Relaxed structures: Pm-3m YPd3(100) on Pnma BaH2(100)

2 cells of YPd3(100) on 1 of BaH2(100), with [010] along [010]; the film is strained by +1.1% and −4.2% in the plane and +1.8% along its normal. The learned potential PET-MAD placed the film on the substrate, for up to three pairs of terminations. DFT then relaxed up to 6 Å on each side of the interface, with the rest of the substrate held and the rest of the film rigid, and the same atoms of each slab alone.

The interface (12 Ba, 24 H, 18 Pd and 6 Y atoms), relaxed in r2SCAN+rVV10:
60
Lattice="4.1273 0 0 0 7.8268 0 0 0 44.8" pbc="T T F"
H 3.101 5.334 6.847
H 3.101 0.617 7.186
Ba 1.039 6.835 7.779
Ba 3.099 3.038 8.119
H 1.033 4.38 8.764
H 1.034 1.414 9.422
H 3.096 6.381 9.899
H 3.097 3.36 10.702
Ba 1.035 4.818 11.335
Ba 3.097 0.873 11.417
H 1.032 7.278 12.096
H 1.032 2.487 12.879
H 3.095 5.339 13.277
H 3.095 0.549 14.06
Ba 1.032 6.934 14.697
Ba 3.095 3.02 14.832
H 1.032 4.462 15.469
H 1.032 1.426 16.253
H 3.095 6.401 16.65
H 3.095 3.365 17.433
Ba 1.032 4.806 18.07
Ba 3.095 0.893 18.206
H 1.032 7.278 18.842
H 1.032 2.487 19.626
H 3.095 5.339 20.023
H 3.095 0.549 20.806
Ba 1.038 6.914 21.441
Ba 3.079 3.018 21.573
H 1.016 4.45 22.167
H 1.109 1.36 23.078
H 3.077 6.395 23.442
H 3.056 3.337 24.121
Ba 3.24 0.878 24.945
Ba 0.956 4.734 24.862
H 1.058 7.097 26.369
H 1.557 2.674 26.756
Pd 4.077 6.199 27.43
Pd 2.005 0.303 27.477
Pd 0.044 2.255 27.488
Pd 2.173 4.175 27.524
Pd 2.178 6.109 29.527
Y 0.095 0.231 29.598
Pd 2.182 2.18 29.554
Y 0.121 4.169 29.594
Pd 2.16 0.244 31.616
Pd 0.1 2.206 31.62
Pd 2.166 4.161 31.617
Pd 0.102 6.118 31.626
Y 0.098 0.249 33.681
Pd 2.162 2.208 33.684
Y 0.098 4.163 33.681
Pd 2.162 6.122 33.684
Pd 2.164 0.251 35.772
Pd 0.099 2.207 35.795
Pd 2.164 4.164 35.772
Pd 0.099 6.121 35.795
Pd 2.16 2.207 37.671
Pd 2.16 6.121 37.671
Y 0.1 0.254 37.929
Y 0.1 4.167 37.929

The strained slab of Pm-3m YPd3(100) alone (18 Pd and 6 Y atoms), relaxed in r2SCAN+rVV10:
24
Lattice="4.1273 0 0 0 7.8268 0 0 0 24" pbc="T T F"
Pd 2.178 0.198 6.816
Pd 0.114 2.155 6.814
Pd 2.178 4.112 6.816
Pd 0.114 6.068 6.814
Y 0.114 0.198 8.822
Pd 2.178 2.155 8.834
Y 0.114 4.111 8.822
Pd 2.178 6.068 8.834
Pd 2.178 0.198 10.9
Pd 0.115 2.154 10.906
Pd 2.178 4.112 10.9
Pd 0.115 6.068 10.906
Y 0.115 0.196 12.949
Y 0.115 4.11 12.949
Pd 2.179 2.155 12.952
Pd 2.179 6.069 12.952
Pd 2.181 0.198 15.04
Pd 2.181 4.111 15.04
Pd 0.116 2.154 15.063
Pd 0.116 6.068 15.063
Pd 2.178 2.154 16.939
Pd 2.178 6.068 16.939
Y 0.117 0.201 17.197
Y 0.117 4.114 17.197

The interface (12 Ba, 24 H, 18 Pd and 6 Y atoms), relaxed in r2SCAN+rVV10:
60
Lattice="4.1273 0 0 0 7.8268 0 0 0 44.8" pbc="T T F"
H 3.101 5.334 6.573
H 3.101 0.617 6.912
Ba 1.039 6.835 7.506
Ba 3.099 3.038 7.846
H 1.033 4.38 8.491
H 1.034 1.414 9.149
H 3.096 6.381 9.626
H 3.097 3.36 10.428
Ba 3.097 0.873 11.144
Ba 1.035 4.818 11.062
H 1.032 7.278 11.823
H 1.032 2.487 12.606
H 3.095 5.339 13.004
H 3.095 0.549 13.787
Ba 1.032 6.934 14.424
Ba 3.095 3.02 14.559
H 1.032 4.462 15.196
H 1.032 1.426 15.979
H 3.095 6.401 16.377
H 3.095 3.365 17.16
Ba 1.032 4.806 17.797
Ba 3.095 0.893 17.932
H 1.032 7.278 18.569
H 1.032 2.487 19.352
H 3.095 5.339 19.75
H 3.095 0.549 20.533
Ba 1.032 6.959 21.184
Ba 3.096 3.015 21.305
H 1.032 4.483 21.912
H 1.033 1.419 22.783
H 3.096 6.465 23.217
H 3.097 3.427 23.864
Ba 1.033 4.82 24.516
Ba 3.098 0.991 24.82
H 1.035 7.222 25.594
H 1.034 2.486 25.686
Y 1.036 2.928 27.841
Y 1.036 6.827 27.805
Pd 3.099 4.884 27.967
Pd 3.099 0.958 28.152
Pd 1.036 4.885 29.936
Pd 1.036 0.96 29.967
Pd 3.1 2.966 29.969
Pd 3.1 6.791 29.968
Pd 3.1 0.965 32.03
Y 1.036 2.926 32.02
Pd 3.1 4.879 32.045
Y 1.036 6.833 32.022
Pd 1.037 0.966 34.069
Pd 3.1 2.922 34.073
Pd 1.037 4.88 34.069
Pd 3.1 6.836 34.073
Pd 3.099 0.968 36.138
Pd 3.099 4.881 36.138
Y 1.036 2.922 36.173
Y 1.036 6.836 36.173
Pd 1.035 0.967 38.169
Pd 3.098 2.924 38.152
Pd 1.035 4.88 38.169
Pd 3.098 6.837 38.152

The strained slab of Pm-3m YPd3(100) alone (18 Pd and 6 Y atoms), relaxed in r2SCAN+rVV10:
24
Lattice="4.1273 0 0 0 7.8268 0 0 0 24" pbc="T T F"
Y 1.038 2.922 6.923
Y 1.038 6.835 6.923
Pd 3.101 0.965 7.074
Pd 3.101 4.879 7.074
Pd 1.038 0.965 8.968
Pd 3.102 2.922 8.986
Pd 1.038 4.879 8.968
Pd 3.102 6.835 8.986
Pd 3.102 0.965 11.054
Y 1.038 2.922 11.055
Pd 3.102 4.879 11.054
Y 1.038 6.835 11.055
Pd 1.039 0.966 13.098
Pd 3.102 2.922 13.102
Pd 1.039 4.879 13.098
Pd 3.102 6.835 13.102
Pd 3.102 0.967 15.167
Y 1.038 2.922 15.203
Pd 3.102 4.88 15.167
Y 1.038 6.835 15.203
Pd 1.037 0.966 17.198
Pd 3.1 2.923 17.181
Pd 1.037 4.879 17.198
Pd 3.1 6.837 17.181
